Relaxed structures from a DFT study of the aqueous equilibrium [Cu(H2O)4]⁺ + NH3 ⇌ [Cu(NH3)(H2O)2]⁺ + 2 H2O

They can include metastable forms and fragments. Learned potentials proposed many of the starting structures.

A dissolved species (1 Cu, 7 H, 1 N and 2 O atoms, charge +1, singlet), relaxed in B3LYP-D4 in a continuum of water:
11
pbc="F F F"
Cu -0.113 0.006 0.504
N -0.781 1.812 0.264
H -1.651 1.822 -0.278
H -0.977 2.299 1.143
H -0.112 2.394 -0.251
O 0.089 -0.897 -1.632
O 0.476 -1.718 1.275
H 1.178 -2.168 0.775
H 0.746 -1.607 -1.705
H 0.78 -1.703 2.197
H 0.365 -0.241 -2.292

A dissolved species (1 Cu, 9 H, 1 N and 3 O atoms, charge +1, singlet), relaxed in B3LYP-D4 in a continuum of water:
14
pbc="F F F"
Cu 0.163 0.123 -0.027
N 1.948 0.986 -0.057
H 1.923 1.929 -0.456
H 2.351 1.08 0.879
H 2.626 0.456 -0.612
O -0.927 -0.518 1.813
O -1.742 0.875 -0.835
O -0.308 -1.87 -0.912
H -1.685 1.761 -1.227
H -0.921 -1.486 1.886
H -0.955 -1.781 -1.63
H -2.408 0.96 -0.135
H -0.519 -0.209 2.637
H 0.454 -2.307 -1.323

A dissolved species (1 Cu, 7 H, 1 N and 2 O atoms, charge +1, singlet), relaxed in B3LYP-D4 in a continuum of water:
11
pbc="F F F"
Cu 0.28 0 0.447
N -1.35 -0.231 1.471
H -1.758 -1.159 1.32
H -1.221 -0.127 2.481
H -2.066 0.449 1.195
O -0.396 -0.445 -1.767
O 2.144 0.274 -0.136
H -0.938 0.281 -2.115
H 2.729 0.739 0.484
H 2.239 0.739 -0.984
H 0.338 -0.521 -2.397

A dissolved species (1 Cu, 9 H, 1 N and 3 O atoms, charge +1, singlet), relaxed in B3LYP-D4 in a continuum of water:
14
pbc="F F F"
Cu -0.277 -0.153 -0.282
N -1.795 -1.187 0.456
H -2.368 -0.621 1.089
H -1.482 -1.998 0.997
H -2.428 -1.546 -0.263
O 1.816 -0.671 0.486
O 0.623 0.529 -2.064
O -0.16 1.99 0.565
H 1.791 -1.313 1.212
H -0.356 2.031 1.514
H 0.147 0.298 -2.878
H 2.242 0.111 0.87
H 1.516 0.168 -2.186
H 0.732 2.364 0.486

A dissolved species with 12 outer waters (1 Cu, 31 H, 1 N and 14 O atoms, charge +1, singlet), relaxed in B3LYP-D4 in a continuum of water:
47
pbc="F F F"
Cu -0.038 1.161 1.035
N -1.27 2.636 0.82
H -2.193 2.263 0.564
H -1.396 3.202 1.662
H -0.998 3.275 0.061
O 0.475 0.484 -1.211
O 0.99 -0.357 1.697
H 1.62 -0.739 1.024
H 1.248 -0.114 -1.104
H 1.457 -0.278 2.577
H 0.736 1.207 -1.833
O -0.868 4.169 -1.8
H -0.918 5.108 -2.031
H -1.741 3.778 -2.069
O -3.552 1.039 -0.519
H -2.977 0.254 -0.711
H -4.455 0.692 -0.458
O 1.106 2.603 -2.808
H 0.398 3.232 -2.516
H 0.944 2.459 -3.752
O 2.304 -1.395 -0.372
H 3.272 -1.55 -0.466
H 1.848 -2.263 -0.508
O 5.024 -1.825 -0.626
H 5.53 -1.506 0.138
H 5.405 -1.352 -1.383
O 0.736 -3.633 -0.597
H 0.207 -3.5 -1.418
H 0.134 -3.324 0.114
O -0.982 -3.049 -2.737
H -0.552 -2.653 -3.51
H -1.347 -2.285 -2.228
O -1.801 -0.988 -1.063
H -0.995 -0.426 -1.191
H -1.62 -1.464 -0.22
O -0.929 -2.315 1.246
H -1.45 -2.619 2.003
H -0.296 -1.647 1.595
O -3.225 2.972 -2.421
H -3.363 2.24 -1.767
H -3.208 2.538 -3.287
O 2.107 -0.111 4.089
H 1.518 -0.595 4.718
H 2.972 -0.541 4.169
O 0.383 -1.407 5.798
H -0.509 -1.032 5.728
H 0.269 -2.343 5.568

A dissolved species with 12 outer waters (1 Cu, 33 H, 1 N and 15 O atoms, charge +1, singlet), relaxed in B3LYP-D4 in a continuum of water:
50
pbc="F F F"
Cu 0.945 0.423 0.359
N 2.277 1.577 -0.542
H 2.393 1.336 -1.528
H 1.949 2.551 -0.504
H 3.209 1.554 -0.124
O 0.37 -0.416 2.117
O -1.035 1.323 -0.568
O 0.394 -1.544 -0.944
H -1.3 2.023 0.071
H -0.5 -0.889 2.118
H 0.746 -1.249 -1.816
H -1.683 0.587 -0.52
H 1.061 -1.08 2.381
H 1.063 -2.175 -0.601
O 0.119 1.859 -2.962
H -0.57 1.992 -3.629
H -0.367 1.705 -2.111
O -2.257 -1.151 -0.524
H -1.344 -1.445 -0.759
H -2.876 -1.577 -1.161
O -2.137 -1.481 2.115
H -2.259 -2.408 2.369
H -2.307 -1.436 1.135
O 2.65 -2.903 -0.045
H 3.166 -2.336 -0.676
H 2.871 -3.82 -0.268
O -0.65 1.841 3.451
H -1.528 1.436 3.649
H -0.145 1.097 3.056
O -4.079 -2.308 -2.251
H -3.856 -3.223 -2.486
H -4.133 -1.847 -3.104
O 2.388 -2.134 2.581
H 2.183 -2.921 3.109
H 2.541 -2.469 1.664
O -1.233 3.324 1.271
H -1.023 2.835 2.115
H -1.994 3.89 1.469
O 1.503 -0.459 -3.225
H 1.015 0.408 -3.215
H 1.35 -0.843 -4.1
O 0.877 4.303 -0.27
H 0.497 4.402 -1.156
H 0.126 3.994 0.287
O 3.798 -1.168 -1.802
H 3.042 -0.877 -2.363
H 4.451 -1.526 -2.421
O -3.061 0.498 3.797
H -2.835 -0.23 3.17
H -3.815 0.953 3.393
